Relaxed structures from a DFT study of Be on Ga's site at the perfect screw dislocation in GaP (F-43m)

They can include metastable forms and reference structures, such as a clean host or a free molecule. Learned potentials proposed many of the starting structures, and made any amorphous part.

The defect in the dipole's cell (BeGa287P288, net moment 1 μB), relaxed in r2SCAN:
576
Lattice="20.4179 -18.8984 1.9269 19.8643 18.8984 -1.9277 0 0 15.4207" pbc="T T T"
Ga 28.945 9.832 -0.939
P 13.308 8.988 -0.713
P 26.707 9.086 -0.725
Ga 13.304 6.628 -0.642
Ga 15.532 9.79 -0.571
Ga 24.451 13.032 -0.575
P 17.795 5.889 -0.478
P 24.482 5.944 -0.537
Ga 20.017 6.697 -0.464
P 20.007 9.058 -0.507
Ga 22.232 9.865 -0.546
P 15.53 12.15 -0.54
P 22.224 12.227 -0.489
Ga 17.751 12.958 -0.455
Ga 17.824 3.531 -0.335
P 17.729 15.318 -0.315
Ga 19.941 16.137 -0.287
P 13.641 -0.486 0.049
Ga 15.792 0.366 -0.035
Ga 22.359 0.421 -0.036
Ga 39.148 0.386 0.023
P 19.869 18.492 -0.032
Ga 5.564 0.459 0.098
P 24.715 -3.503 0.389
Ga 13.576 -2.843 0.371
P 5.474 2.806 0.371
Ga 34.582 3.467 0.4
Ga 26.947 -2.698 0.489
P 32.358 2.629 0.553
Ga 7.699 3.556 0.611
Ga 11.349 -6.055 0.742
P 11.394 -3.736 0.664
P 7.7 5.928 0.714
P 29.217 -6.666 0.82
Ga 30.078 6.671 0.865
P 30.081 9.037 0.94
Ga 9.931 6.674 1.032
P 9.937 9.041 0.953
P 9.089 -6.705 1.071
Ga 31.432 -5.88 1.154
P 31.396 -3.476 1.247
P 27.833 5.962 1.175
Ga 12.175 9.791 1.165
Ga 25.59 9.88 1.238
P 12.237 2.679 1.298
Ga 27.82 3.618 1.265
P 14.438 5.858 1.328
P 25.59 12.247 1.307
Ga 16.663 6.658 1.426
Ga 23.362 6.727 1.398
P 16.656 9.019 1.373
P 23.358 9.089 1.367
Ga 18.88 9.825 1.421
Ga 14.401 12.938 1.371
P 4.555 -3.501 1.517
Ga 33.649 -2.796 1.521
Ga 6.768 -2.664 1.451
P 10.303 -0.553 1.505
P 25.611 2.806 1.532
Ga 14.453 3.495 1.474
P 21.139 5.919 1.472
P 18.87 12.185 1.467
Ga 21.091 12.994 1.462
P 18.948 2.741 1.627
Ga 21.162 3.559 1.612
P 21.059 15.352 1.612
P 33.492 -0.447 1.832
Ga 12.441 0.354 1.849
P 23.461 -0.371 1.94
Ga 2.197 0.421 1.925
Ga 19.03 0.388 1.907
Ga 35.748 0.359 1.928
Ga 25.654 0.458 1.906
P 16.825 -0.434 1.955
P 6.688 -0.325 2.005
P 19.223 -16.156 2.199
Ga 21.438 -15.337 2.216
P 21.345 -3.542 2.212
Ga 16.886 -2.792 2.195
P 14.673 -3.606 2.318
Ga 23.561 -2.721 2.258
P 35.722 2.707 2.284
Ga 4.36 3.586 2.311
P 21.415 -12.977 2.351
Ga 16.933 -12.251 2.393
Ga 23.637 -12.171 2.425
P 16.93 -9.887 2.445
Ga 19.156 -9.077 2.399
P 19.149 -6.714 2.353
Ga 14.682 -5.966 2.445
Ga 21.371 -5.902 2.361
P 14.705 -13.061 2.484
P 23.635 -9.807 2.456
P 25.864 -6.635 2.518
Ga 10.197 -2.803 2.5
Ga 25.861 -8.999 2.587
P 28.113 -3.471 2.551
P 8.825 2.886 2.624
Ga 31.184 3.441 2.623
Ga 12.455 -9.115 2.651
P 12.459 -6.758 2.667
Ga 28.102 -5.852 2.695
P 31.206 5.825 2.717
Ga 8.745 0.564 2.897
Ga 28.949 9.847 2.916
P 11.078 5.872 3.025
P 32.595 -6.747 3.072
Ga 7.964 -5.865 3.058
P 28.961 2.691 3.086
Ga 11.077 3.499 3.123
Ga 26.711 6.728 3.138
P 13.298 9.019 3.141
P 26.712 9.091 3.136
P 7.987 -3.488 3.219
Ga 13.306 6.651 3.214
Ga 30.309 -2.744 3.254
P 24.481 5.951 3.321
P 20.004 9.051 3.347
Ga 15.528 9.8 3.282
Ga 22.229 9.858 3.309
P 15.521 12.162 3.312
Ga 24.448 13.024 3.274
P 34.807 -3.6 3.423
P 17.788 5.878 3.376
Ga 20.011 6.69 3.391
P 22.222 12.219 3.364
Ga 17.744 12.965 3.4
Ga 3.408 -2.725 3.502
P 15.589 2.702 3.46
Ga 17.811 3.516 3.52
Ga 24.492 3.593 3.456
P 17.717 15.326 3.539
Ga 37.022 -2.79 3.55
Be 28.725 0.667 3.649
P 22.281 2.777 3.559
Ga 19.931 16.143 3.571
P 3.267 -0.379 3.832
P 36.957 -0.433 3.789
Ga 15.632 0.356 3.824
Ga 22.343 0.421 3.828
Ga 39.164 0.388 3.842
P 19.848 18.498 3.832
P 13.384 -0.459 3.923
P 20.151 -0.407 3.853
P 26.857 -0.298 3.85
Ga 5.447 0.427 3.918
Ga 32.53 0.364 3.912
P 22.563 -16.123 4.121
P 18.008 -3.583 4.135
Ga 20.22 -2.762 4.109
Ga 18.083 -15.381 4.155
P 24.701 -3.494 4.246
Ga 13.525 -2.81 4.225
P 5.486 2.798 4.228
P 18.063 -13.019 4.299
Ga 20.287 -12.207 4.286
P 20.281 -9.844 4.329
P 22.501 -6.671 4.313
Ga 18.028 -5.943 4.274
Ga 26.913 -2.649 4.34
P 30.37 -0.493 4.325
Ga 34.592 3.496 4.275
P 24.758 -12.953 4.359
Ga 15.807 -9.117 4.389
Ga 22.507 -9.035 4.367
P 15.807 -6.755 4.357
Ga 24.727 -5.859 4.404
Ga 13.575 -12.289 4.457
Ga 26.983 -12.166 4.531
P 13.583 -9.926 4.528
P 26.983 -9.807 4.537
P 11.278 -3.512 4.499
P 32.377 2.687 4.452
Ga 7.689 3.672 4.506
Ga 11.299 -5.908 4.591
P 7.683 6.003 4.583
P 29.227 -6.697 4.676
Ga 30.072 6.654 4.704
Ga 29.22 -9.058 4.756
P 9.94 9.048 4.811
P 30.077 9.024 4.785
P 9.08 -6.681 4.931
Ga 9.936 6.685 4.886
Ga 31.486 -6.037 4.993
P 27.843 5.9 5.017
Ga 12.177 9.791 5.05
P 31.528 -3.714 5.066
Ga 27.847 3.524 5.086
Ga 25.579 9.883 5.089
P 12.225 2.631 5.183
P 14.431 5.841 5.18
P 16.653 9.016 5.223
P 23.353 9.086 5.223
P 25.575 12.242 5.165
Ga 14.405 12.929 5.24
Ga 6.786 -2.701 5.279
Ga 14.446 3.471 5.337
P 21.135 5.919 5.328
Ga 16.657 6.651 5.28
Ga 23.356 6.725 5.254
Ga 18.879 9.824 5.274
P 18.872 12.187 5.317
Ga 21.095 12.998 5.314
P 4.562 -3.515 5.365
Ga 33.715 -2.837 5.372
P 25.61 2.801 5.386
Ga 8.717 0.521 5.516
P 18.945 2.741 5.48
Ga 21.158 3.56 5.466
P 21.069 15.36 5.46
P 33.767 -0.483 5.687
Ga 19.017 0.386 5.731
Ga 25.649 0.452 5.699
P 6.578 -0.374 5.793
P 16.821 -0.442 5.751
P 23.452 -0.373 5.789
Ga 2.192 0.421 5.808
Ga 35.922 0.364 5.778
Ga 12.353 0.318 5.918
P 19.222 -16.158 6.047
Ga 16.877 -2.796 6.035
Ga 21.437 -15.343 6.065
P 14.666 -3.615 6.141
P 21.34 -3.543 6.074
Ga 23.553 -2.721 6.117
P 35.755 2.705 6.134
P 21.415 -12.983 6.204
P 19.148 -6.712 6.213
Ga 21.37 -5.903 6.219
Ga 4.357 3.585 6.15
Ga 16.938 -12.241 6.25
Ga 23.638 -12.176 6.28
P 16.932 -9.88 6.305
P 23.63 -9.816 6.309
Ga 19.157 -9.073 6.257
Ga 14.678 -5.975 6.285
P 14.713 -13.042 6.352
Ga 25.859 -9.025 6.436
P 25.852 -6.663 6.367
P 28.09 -3.522 6.371
P 8.82 2.761 6.414
Ga 12.449 -9.122 6.47
P 12.45 -6.76 6.462
Ga 28.084 -5.885 6.538
Ga 31.176 3.497 6.5
Ga 10.196 -2.896 6.568
P 30.439 -0.595 6.597
P 31.203 5.866 6.58
Ga 28.944 9.83 6.766
Ga 7.944 -5.878 6.925
Ga 30.344 -2.919 6.898
P 10.291 -0.571 6.911
P 11.064 5.866 6.876
P 32.595 -6.749 6.98
P 28.954 2.75 7.019
Ga 11.039 3.499 6.953
Ga 26.704 6.728 6.96
P 13.307 8.986 6.996
P 26.706 9.086 6.974
P 7.948 -3.515 7.105
Ga 13.304 6.627 7.067
Ga 15.532 9.787 7.139
Ga 24.449 13.034 7.133
P 17.794 5.889 7.232
P 24.48 5.943 7.172
Ga 20.015 6.698 7.247
P 20.005 9.059 7.204
Ga 22.23 9.866 7.164
P 15.531 12.148 7.17
P 22.222 12.228 7.222
P 34.813 -3.611 7.307
P 15.613 2.709 7.322
Ga 24.496 3.585 7.315
Ga 17.751 12.957 7.255
Ga 37.023 -2.794 7.419
Ga 3.421 -2.716 7.351
P 22.278 2.777 7.413
Ga 17.823 3.531 7.376
P 17.731 15.317 7.395
Ga 19.943 16.137 7.423
Ga 32.503 0.314 7.545
P 3.347 -0.366 7.692
P 20.114 -0.403 7.706
P 26.704 -0.379 7.687
P 36.967 -0.441 7.696
Ga 15.792 0.366 7.675
Ga 22.317 0.422 7.672
Ga 39.16 0.387 7.725
P 19.871 18.492 7.677
P 13.642 -0.486 7.76
Ga 5.564 0.459 7.808
Ga 28.846 0.517 7.944
P 22.558 -16.121 7.978
Ga 18.101 -15.371 8.011
P 17.99 -3.576 7.989
Ga 20.204 -2.758 7.963
Ga 20.293 -12.206 8.139
Ga 18.019 -5.937 8.13
P 24.699 -3.518 8.098
Ga 13.576 -2.843 8.081
P 5.474 2.806 8.081
Ga 34.586 3.469 8.114
P 18.071 -13.014 8.153
P 24.76 -12.952 8.217
P 20.283 -9.846 8.183
Ga 15.802 -9.105 8.246
Ga 22.507 -9.04 8.223
P 15.795 -6.742 8.214
P 22.498 -6.68 8.168
Ga 26.922 -2.704 8.192
Ga 13.574 -12.256 8.317
Ga 24.723 -5.877 8.257
P 32.365 2.629 8.27
Ga 7.699 3.555 8.321
Ga 26.979 -12.149 8.415
P 13.57 -9.887 8.384
P 26.984 -9.793 8.405
P 11.394 -3.737 8.373
P 7.699 5.926 8.425
P 29.223 -6.683 8.53
Ga 11.349 -6.056 8.451
Ga 29.226 -9.051 8.616
Ga 30.078 6.685 8.569
P 30.082 9.048 8.648
Ga 9.931 6.671 8.743
P 9.937 9.037 8.666
P 9.088 -6.706 8.779
Ga 31.449 -5.927 8.861
P 31.441 -3.544 8.941
Ga 27.831 3.665 8.934
P 27.826 5.997 8.869
Ga 12.178 9.78 8.881
Ga 25.589 9.883 8.94
P 12.237 2.679 9.01
P 14.437 5.859 9.04
P 25.59 12.249 9.013
Ga 16.662 6.658 9.138
Ga 23.362 6.729 9.106
P 16.654 9.02 9.085
P 23.358 9.09 9.076
Ga 18.879 9.826 9.133
Ga 14.404 12.93 9.084
P 4.554 -3.5 9.227
Ga 33.678 -2.814 9.226
Ga 6.767 -2.664 9.161
P 10.304 -0.553 9.216
P 25.628 2.795 9.236
Ga 14.452 3.496 9.185
P 21.14 5.921 9.183
P 18.868 12.186 9.179
Ga 21.09 12.995 9.174
P 18.948 2.743 9.34
Ga 21.162 3.56 9.324
P 21.057 15.353 9.325
P 33.558 -0.462 9.519
P 23.41 -0.379 9.641
Ga 2.198 0.421 9.635
Ga 12.442 0.354 9.56
Ga 19.026 0.39 9.624
Ga 25.593 0.425 9.568
Ga 35.793 0.358 9.625
P 16.822 -0.433 9.669
P 6.686 -0.325 9.716
P 19.226 -16.156 9.907
Ga 21.44 -15.337 9.926
P 21.335 -3.547 9.921
Ga 16.886 -2.791 9.907
P 14.673 -3.605 10.029
Ga 23.548 -2.727 9.963
P 35.734 2.706 9.991
Ga 4.361 3.586 10.021
P 21.415 -12.977 10.061
Ga 16.935 -12.25 10.102
Ga 23.637 -12.173 10.136
Ga 19.155 -9.078 10.109
P 19.145 -6.716 10.063
Ga 21.366 -5.906 10.07
P 14.708 -13.059 10.195
P 16.93 -9.886 10.155
P 23.634 -9.81 10.166
P 25.863 -6.642 10.226
Ga 14.682 -5.964 10.155
P 28.128 -3.489 10.24
Ga 10.197 -2.802 10.21
Ga 25.86 -9.004 10.296
P 8.824 2.885 10.335
Ga 31.221 3.5 10.324
Ga 12.457 -9.109 10.361
P 12.46 -6.753 10.377
Ga 28.103 -5.863 10.399
P 31.223 5.869 10.427
Ga 28.898 0.562 10.526
Ga 8.744 0.564 10.608
Ga 28.95 9.856 10.625
P 11.077 5.872 10.738
P 32.601 -6.763 10.792
Ga 7.964 -5.864 10.766
P 28.97 2.883 10.815
Ga 11.077 3.499 10.835
Ga 26.704 6.752 10.838
P 26.71 9.108 10.842
P 7.987 -3.487 10.928
Ga 30.355 -2.818 10.909
Ga 13.306 6.651 10.928
P 13.297 9.019 10.86
P 24.484 5.951 11.027
Ga 15.528 9.8 10.996
Ga 22.23 9.859 11.02
P 15.519 12.162 11.029
Ga 24.45 13.021 10.984
P 34.815 -3.609 11.139
Ga 24.502 3.59 11.149
P 17.789 5.879 11.088
Ga 20.012 6.69 11.102
P 20.005 9.052 11.058
P 22.223 12.219 11.075
Ga 17.742 12.966 11.114
Ga 3.407 -2.726 11.214
P 15.589 2.703 11.172
Ga 17.811 3.517 11.233
Ga 37.027 -2.792 11.263
P 22.289 2.779 11.269
P 17.713 15.327 11.257
Ga 19.928 16.143 11.285
P 3.264 -0.379 11.545
P 36.968 -0.435 11.502
P 26.85 -0.317 11.478
Ga 15.633 0.358 11.538
Ga 22.347 0.425 11.548
P 13.386 -0.458 11.635
P 20.155 -0.404 11.572
Ga 5.446 0.427 11.63
Ga 32.614 0.351 11.577
Ga 39.171 0.387 11.555
P 19.844 18.498 11.55
P 22.564 -16.123 11.831
P 18.011 -3.579 11.847
Ga 20.223 -2.76 11.823
P 30.488 -0.584 11.824
Ga 18.091 -15.379 11.864
P 24.701 -3.497 11.946
Ga 13.526 -2.808 11.937
P 5.486 2.798 11.939
P 18.066 -13.017 12.009
Ga 20.29 -12.206 11.996
P 20.282 -9.843 12.038
P 22.501 -6.671 12.021
Ga 18.031 -5.939 11.986
Ga 26.916 -2.659 12.013
Ga 34.603 3.496 11.981
P 24.758 -12.953 12.07
Ga 15.814 -9.108 12.1
Ga 22.508 -9.035 12.077
P 15.811 -6.748 12.068
Ga 24.727 -5.862 12.11
P 32.389 2.676 12.142
Ga 13.592 -12.267 12.167
Ga 26.983 -12.166 12.242
P 13.592 -9.909 12.239
P 26.983 -9.808 12.247
P 11.28 -3.508 12.209
Ga 7.689 3.673 12.218
Ga 11.3 -5.903 12.301
P 7.683 6.004 12.294
P 29.227 -6.697 12.387
Ga 30.078 6.678 12.415
Ga 29.219 -9.058 12.468
P 30.081 9.043 12.497
P 9.938 9.052 12.524
P 9.081 -6.674 12.641
Ga 9.935 6.687 12.598
Ga 31.488 -6.048 12.713
P 27.838 5.958 12.727
P 31.527 -3.729 12.781
Ga 27.831 3.602 12.795
Ga 12.174 9.798 12.769
Ga 25.581 9.881 12.804
P 12.225 2.631 12.894
P 14.431 5.841 12.893
P 16.654 9.016 12.935
P 23.355 9.085 12.933
P 25.576 12.241 12.877
Ga 6.787 -2.701 12.989
Ga 14.445 3.471 13.049
P 21.138 5.919 13.038
Ga 16.658 6.652 12.991
Ga 23.36 6.724 12.963
Ga 18.88 9.824 12.985
P 18.873 12.187 13.028
Ga 14.399 12.935 12.956
Ga 21.096 12.998 13.025
P 4.562 -3.517 13.076
Ga 33.711 -2.842 13.081
P 25.623 2.814 13.09
Ga 8.716 0.521 13.226
P 18.949 2.742 13.191
Ga 21.162 3.56 13.174
P 21.069 15.359 13.172
P 33.778 -0.487 13.405
Ga 19.026 0.387 13.449
Ga 25.722 0.468 13.384
P 6.578 -0.375 13.503
P 16.827 -0.439 13.465
P 23.505 -0.362 13.493
Ga 2.189 0.421 13.523
Ga 35.929 0.36 13.493
Ga 12.352 0.318 13.629
Ga 16.881 -2.793 13.747
P 19.226 -16.158 13.758
Ga 21.439 -15.342 13.777
P 21.354 -3.535 13.784
Ga 23.572 -2.713 13.824
P 35.757 2.703 13.844
P 21.416 -12.981 13.914
P 19.154 -6.707 13.924
Ga 21.377 -5.896 13.928
P 14.669 -3.611 13.852
Ga 4.357 3.586 13.861
Ga 16.943 -12.238 13.961
Ga 23.639 -12.173 13.991
P 16.936 -9.876 14.016
P 23.632 -9.812 14.02
Ga 19.161 -9.069 13.967
Ga 14.682 -5.97 13.996
P 14.719 -13.04 14.06
Ga 25.86 -9.02 14.146
P 25.854 -6.657 14.075
P 28.085 -3.507 14.068
P 30.448 -0.555 14.146
P 8.82 2.761 14.125
Ga 12.455 -9.111 14.181
P 12.454 -6.752 14.173
Ga 28.084 -5.873 14.244
Ga 31.212 3.515 14.187
Ga 10.197 -2.896 14.279
P 31.212 5.879 14.284
Ga 7.944 -5.878 14.637
Ga 30.329 -2.87 14.581
P 10.29 -0.571 14.622
P 11.064 5.867 14.587
P 32.588 -6.74 14.706
P 28.963 2.857 14.702
Ga 11.038 3.5 14.663
Ga 26.707 6.729 14.692
P 7.948 -3.514 14.816
P 34.797 -3.605 15.028
P 15.614 2.709 15.031
Ga 24.494 3.586 15.018
Ga 37.011 -2.792 15.136
Ga 3.421 -2.717 15.062
P 22.282 2.775 15.121
Ga 32.469 0.324 15.241
Ga 28.85 0.61 15.312
P 3.347 -0.367 15.404
P 20.143 -0.399 15.417
P 26.751 -0.357 15.433
P 36.95 -0.439 15.424
P 22.557 -16.12 15.69
Ga 18.102 -15.37 15.721
P 17.999 -3.572 15.699
Ga 20.215 -2.754 15.674
Ga 18.024 -5.933 15.84
P 18.073 -13.012 15.864
P 24.76 -12.95 15.928
Ga 20.294 -12.203 15.851
P 20.286 -9.842 15.894
Ga 22.511 -9.034 15.934
P 15.8 -6.738 15.924
P 22.505 -6.672 15.879
Ga 13.582 -12.248 16.024
Ga 15.806 -9.1 15.956
Ga 24.731 -5.866 15.966
Ga 26.98 -12.145 16.126
P 13.574 -9.881 16.094
P 26.984 -9.788 16.116
Ga 29.225 -9.039 16.327
